Relaxed structures from a DFT study of TiNI adsorbed on N/Ti-terminated TiN(100)

They can include metastable forms and reference structures, such as a clean host or a free molecule. Learned potentials proposed many of the starting structures, and made any amorphous part.

A slab (IN49Ti49, net moment 1 μB), relaxed in rev-vdW-DF2 with the first 48 atoms held:
99
Lattice="10.7848 0 0 -4.148 9.9552 0 0 0 22.5" pbc="T T F"
N 0.01 0 6
Ti 2.084 0.415 6
N 4.158 0.83 6
Ti 6.232 1.244 6
N 8.306 1.659 6
Ti -0.405 2.074 6
N 1.669 2.489 6
Ti 3.743 2.904 6
N 5.817 3.318 6
Ti 7.891 3.733 6
N -0.82 4.148 6
Ti 1.254 4.563 6
N 3.328 4.978 6
Ti 5.402 5.392 6
N 7.476 5.807 6
Ti -1.234 6.222 6
N 0.84 6.637 6
Ti 2.914 7.052 6
N 4.988 7.466 6
Ti 7.062 7.881 6
N -1.649 8.296 6
Ti 0.425 8.711 6
N 2.499 9.126 6
Ti 4.573 9.54 6
Ti 0.01 0 8.115
N 2.084 0.415 8.115
Ti 4.158 0.83 8.115
N 6.232 1.244 8.115
Ti 8.306 1.659 8.115
N -0.405 2.074 8.115
Ti 1.669 2.489 8.115
N 3.743 2.904 8.115
Ti 5.817 3.318 8.115
N 7.891 3.733 8.115
Ti -0.82 4.148 8.115
N 1.254 4.563 8.115
Ti 3.328 4.978 8.115
N 5.402 5.392 8.115
Ti 7.476 5.807 8.115
N -1.234 6.222 8.115
Ti 0.84 6.637 8.115
N 2.914 7.052 8.115
Ti 4.988 7.466 8.115
N 7.062 7.881 8.115
Ti -1.649 8.296 8.115
N 0.425 8.711 8.115
Ti 2.499 9.126 8.115
N 4.573 9.54 8.115
Ti 2.064 0.41 10.229
N 4.158 0.828 10.24
Ti 6.253 1.207 10.219
Ti -0.409 2.056 10.229
N 1.669 2.488 10.239
Ti 3.745 2.895 10.209
N 5.815 3.312 10.241
Ti 7.891 3.73 10.219
N -0.82 4.148 10.24
Ti 1.252 4.559 10.213
N 3.325 4.981 10.241
Ti 5.402 5.403 10.216
N 7.476 5.811 10.239
Ti -1.241 6.224 10.212
N 0.838 6.636 10.241
Ti 2.914 7.092 10.218
N 4.985 7.469 10.249
Ti 7.042 7.897 10.229
N -1.644 8.296 10.246
Ti 0.459 8.72 10.214
N 8.306 1.659 10.251
N 2.502 9.127 10.269
Ti 4.559 9.538 10.321
N -4.147 9.952 10.251
Ti 4.142 0.841 12.229
Ti 1.671 2.503 12.235
Ti 5.798 3.33 12.227
Ti -0.807 4.159 12.232
Ti 3.311 4.957 12.226
Ti 7.49 5.804 12.233
Ti 0.835 6.623 12.232
Ti -1.648 8.278 12.235
Ti 0.115 0.023 12.315
N 6.209 1.273 12.329
Ti 8.291 1.746 12.272
N 2.898 7.016 12.33
Ti 5.001 7.382 12.271
N 2.115 0.42 12.36
N -0.398 2.094 12.362
N 3.744 2.905 12.374
N 7.888 3.74 12.386
N 1.254 4.565 12.378
N 5.398 5.385 12.385
N -1.235 6.221 12.378
N 7.072 7.868 12.362
N 0.4 8.702 12.363
N 4.584 9.545 12.427
Ti 2.419 9.112 12.627
N 2.769 9.178 14.439
Ti 4.501 9.528 14.363
I 0.351 0.077 15.404

A slab (IN49Ti49, net moment 1 μB), relaxed in rev-vdW-DF2 with the first 48 atoms held:
99
Lattice="10.7848 0 0 -4.148 9.9552 0 0 0 22.5" pbc="T T F"
N 0.01 0 6
Ti 2.084 0.415 6
N 4.158 0.83 6
Ti 6.232 1.244 6
N 8.306 1.659 6
Ti -0.405 2.074 6
N 1.669 2.489 6
Ti 3.743 2.904 6
N 5.817 3.318 6
Ti 7.891 3.733 6
N -0.82 4.148 6
Ti 1.254 4.563 6
N 3.328 4.978 6
Ti 5.402 5.392 6
N 7.476 5.807 6
Ti -1.234 6.222 6
N 0.84 6.637 6
Ti 2.914 7.052 6
N 4.988 7.466 6
Ti 7.062 7.881 6
N -1.649 8.296 6
Ti 0.425 8.711 6
N 2.499 9.126 6
Ti 4.573 9.54 6
Ti 0.01 0 8.115
N 2.084 0.415 8.115
Ti 4.158 0.83 8.115
N 6.232 1.244 8.115
Ti 8.306 1.659 8.115
N -0.405 2.074 8.115
Ti 1.669 2.489 8.115
N 3.743 2.904 8.115
Ti 5.817 3.318 8.115
N 7.891 3.733 8.115
Ti -0.82 4.148 8.115
N 1.254 4.563 8.115
Ti 3.328 4.978 8.115
N 5.402 5.392 8.115
Ti 7.476 5.807 8.115
N -1.234 6.222 8.115
Ti 0.84 6.637 8.115
N 2.914 7.052 8.115
Ti 4.988 7.466 8.115
N 7.062 7.881 8.115
Ti -1.649 8.296 8.115
N 0.425 8.711 8.115
Ti 2.499 9.126 8.115
N 4.573 9.54 8.115
Ti 2.051 0.406 10.214
N 4.153 0.83 10.246
Ti 6.252 1.229 10.229
N 8.309 1.657 10.25
Ti -0.404 2.034 10.218
N 1.671 2.49 10.241
Ti 3.75 2.901 10.212
N 5.818 3.315 10.239
Ti 7.892 3.723 10.215
N -0.816 4.145 10.24
Ti 1.257 4.567 10.213
N 3.329 4.978 10.241
Ti 5.403 5.396 10.219
N 7.479 5.814 10.241
Ti -1.235 6.231 10.209
N 0.841 6.638 10.239
Ti 2.919 7.07 10.229
Ti 7.041 7.918 10.219
N -1.649 8.298 10.24
Ti 0.446 8.716 10.229
N 4.988 7.467 10.251
N 2.509 9.129 10.25
Ti 4.587 9.543 10.321
N -4.141 9.954 10.269
Ti 4.158 0.848 12.235
Ti 1.675 2.503 12.232
Ti 5.804 3.322 12.233
Ti -0.802 4.169 12.226
Ti 3.316 4.967 12.232
Ti 7.497 5.795 12.227
Ti 0.839 6.623 12.235
Ti -1.633 8.285 12.23
Ti 8.294 1.744 12.271
N -0.388 2.11 12.33
Ti 5.004 7.38 12.272
N 7.085 7.854 12.329
Ti 2.395 9.103 12.314
N 2.11 0.424 12.363
N 6.222 1.258 12.363
N 3.745 2.905 12.378
N 7.897 3.741 12.385
N 1.256 4.561 12.378
N 5.407 5.386 12.386
N -1.235 6.221 12.374
N 2.907 7.032 12.361
N 0.395 8.706 12.359
N 4.563 9.537 12.427
Ti 0.092 0.015 12.627
Ti 4.646 9.554 14.364
N 6.378 9.904 14.44
I 2.16 9.047 15.404

A slab (IN49Ti49, net moment 0.8 μB), relaxed in rev-vdW-DF2 with the first 48 atoms held:
99
Lattice="10.7848 0 0 -4.148 9.9552 0 0 0 22.5" pbc="T T F"
N 0.01 0 6
Ti 2.084 0.415 6
N 4.158 0.83 6
Ti 6.232 1.244 6
N 8.306 1.659 6
Ti -0.405 2.074 6
N 1.669 2.489 6
Ti 3.743 2.904 6
N 5.817 3.318 6
Ti 7.891 3.733 6
N -0.82 4.148 6
Ti 1.254 4.563 6
N 3.328 4.978 6
Ti 5.402 5.392 6
N 7.476 5.807 6
Ti -1.234 6.222 6
N 0.84 6.637 6
Ti 2.914 7.052 6
N 4.988 7.466 6
Ti 7.062 7.881 6
N -1.649 8.296 6
Ti 0.425 8.711 6
N 2.499 9.126 6
Ti 4.573 9.54 6
Ti 0.01 0 8.115
N 2.084 0.415 8.115
Ti 4.158 0.83 8.115
N 6.232 1.244 8.115
Ti 8.306 1.659 8.115
N -0.405 2.074 8.115
Ti 1.669 2.489 8.115
N 3.743 2.904 8.115
Ti 5.817 3.318 8.115
N 7.891 3.733 8.115
Ti -0.82 4.148 8.115
N 1.254 4.563 8.115
Ti 3.328 4.978 8.115
N 5.402 5.392 8.115
Ti 7.476 5.807 8.115
N -1.234 6.222 8.115
Ti 0.84 6.637 8.115
N 2.914 7.052 8.115
Ti 4.988 7.466 8.115
N 7.062 7.881 8.115
Ti -1.649 8.296 8.115
N 0.425 8.711 8.115
Ti 2.499 9.126 8.115
N 4.573 9.54 8.115
Ti 2.08 0.431 10.23
N 4.158 0.835 10.244
Ti 6.228 1.254 10.209
N 8.306 1.661 10.236
Ti -0.39 2.08 10.223
Ti 3.717 2.932 10.235
N 5.813 3.318 10.242
Ti 7.896 3.733 10.216
N -0.811 4.151 10.25
Ti 5.368 5.381 10.214
N 7.472 5.809 10.238
Ti -1.212 6.219 10.217
Ti 2.905 7.018 10.217
N 4.988 7.468 10.239
Ti 7.069 7.884 10.21
N -1.649 8.298 10.237
Ti 0.423 8.698 10.214
N 2.5 9.124 10.24
Ti 4.575 9.548 10.213
N -4.138 9.954 10.239
N 1.67 2.49 10.254
Ti 1.282 4.558 10.334
N 3.328 4.978 10.277
N 0.842 6.63 10.257
Ti 4.178 0.817 12.232
Ti 8.303 1.647 12.228
Ti 5.833 3.305 12.234
Ti -0.901 4.136 12.246
Ti 7.475 5.825 12.224
Ti 4.992 7.486 12.228
Ti -1.665 8.3 12.23
Ti 2.514 9.143 12.226
Ti 6.632 9.944 12.237
N -0.426 2.064 12.34
Ti 1.667 2.391 12.327
N 3.77 2.878 12.341
Ti 0.812 6.714 12.289
N 2.928 7.096 12.317
N 2.092 0.385 12.354
N 6.233 1.244 12.375
N 7.886 3.734 12.385
N 5.433 5.402 12.358
N -1.25 6.227 12.376
N 7.061 7.881 12.378
N 0.427 8.716 12.386
N 4.57 9.542 12.379
N 1.248 4.55 12.473
Ti 3.418 5.003 12.542
Ti 1.456 4.595 14.422
N 3.115 5.052 14.412
I 1.312 2.053 15.369

A slab (IN49Ti49, net moment 0.8 μB), relaxed in rev-vdW-DF2 with the first 48 atoms held:
99
Lattice="10.7848 0 0 -4.148 9.9552 0 0 0 22.5" pbc="T T F"
N 0.01 0 6
Ti 2.084 0.415 6
N 4.158 0.83 6
Ti 6.232 1.244 6
N 8.306 1.659 6
Ti -0.405 2.074 6
N 1.669 2.489 6
Ti 3.743 2.904 6
N 5.817 3.318 6
Ti 7.891 3.733 6
N -0.82 4.148 6
Ti 1.254 4.563 6
N 3.328 4.978 6
Ti 5.402 5.392 6
N 7.476 5.807 6
Ti -1.234 6.222 6
N 0.84 6.637 6
Ti 2.914 7.052 6
N 4.988 7.466 6
Ti 7.062 7.881 6
N -1.649 8.296 6
Ti 0.425 8.711 6
N 2.499 9.126 6
Ti 4.573 9.54 6
Ti 0.01 0 8.115
N 2.084 0.415 8.115
Ti 4.158 0.83 8.115
N 6.232 1.244 8.115
Ti 8.306 1.659 8.115
N -0.405 2.074 8.115
Ti 1.669 2.489 8.115
N 3.743 2.904 8.115
Ti 5.817 3.318 8.115
N 7.891 3.733 8.115
Ti -0.82 4.148 8.115
N 1.254 4.563 8.115
Ti 3.328 4.978 8.115
N 5.402 5.392 8.115
Ti 7.476 5.807 8.115
N -1.234 6.222 8.115
Ti 0.84 6.637 8.115
N 2.914 7.052 8.115
Ti 4.988 7.466 8.115
N 7.062 7.881 8.115
Ti -1.649 8.296 8.115
N 0.425 8.711 8.115
Ti 2.499 9.126 8.115
N 4.573 9.54 8.115
Ti 2.086 0.425 10.213
N 4.155 0.829 10.239
Ti 6.227 1.25 10.221
N 8.304 1.668 10.25
Ti -0.413 2.103 10.222
N 1.668 2.49 10.24
Ti 3.746 2.9 10.217
Ti 1.228 4.552 10.228
N 3.329 4.979 10.241
Ti 5.441 5.39 10.217
Ti -1.262 6.192 10.232
N 0.835 6.637 10.243
Ti 2.922 7.057 10.208
N 4.989 7.464 10.239
Ti 7.064 7.843 10.213
N -1.648 8.294 10.243
Ti 0.428 8.716 10.213
N 2.498 9.126 10.235
Ti 4.568 9.542 10.216
N -4.136 9.952 10.242
N 5.821 3.321 10.258
Ti 7.899 3.762 10.334
N -0.825 4.149 10.252
N 7.477 5.806 10.276
Ti 0.024 0.002 12.224
Ti 4.153 0.813 12.235
Ti 8.314 1.578 12.245
Ti 1.679 2.476 12.238
Ti 3.31 4.989 12.225
Ti 0.85 6.657 12.23
Ti 4.969 7.473 12.23
Ti -1.637 8.307 12.233
Ti 2.486 9.121 12.229
N -0.399 2.052 12.336
Ti 5.736 3.289 12.288
Ti -0.726 4.148 12.327
N 5.36 5.403 12.318
N -1.208 6.251 12.34
N 2.082 0.412 12.378
N 6.224 1.226 12.378
N 3.738 2.901 12.389
N 1.283 4.573 12.353
N 2.912 7.052 12.375
N 7.057 7.912 12.358
N 0.423 8.71 12.379
N 4.572 9.536 12.385
N 7.899 3.724 12.475
Ti 7.451 5.895 12.541
Ti 7.852 3.935 14.423
N 7.41 5.598 14.412
I -0.384 3.78 15.358
